Relaxed point defects in AlZnPd2 (Fm-3m)

Each is one defect in a periodic cell, named by the atoms that it adds and removes. Nearby atoms may have rearranged, and its site needn't be the most stable one. Unless it was free, the lattice is the bulk crystal's, which may come from another functional.

One interstitial H atom (Al4HPd8Zn4), relaxed in r2SCAN with the lattice free:
17
Lattice="0 0.0001 -6.3361 6.0134 -0.0216 0 0.0216 -6.0134 -0.0001" pbc="T T T"
Zn 3.042 -5.955 -6.327
Al 0.098 -5.943 -6.327
Zn 0.087 -3 -6.327
Al 3.03 -3.012 -6.327
Pd 4.56 -1.482 -4.887
Pd 1.564 -4.478 -4.74
Pd 4.571 -4.488 -4.712
Pd 1.553 -1.471 -4.711
Zn 0.081 -5.96 -3.159
Al 3.051 -5.965 -3.159
Al 0.077 -2.99 -3.159
Zn 3.047 -2.995 -3.159
H 4.56 -1.482 -3.159
Pd 1.564 -4.478 -1.577
Pd 4.571 -4.488 -1.606
Pd 1.553 -1.471 -1.606
Pd 4.56 -1.482 -1.43
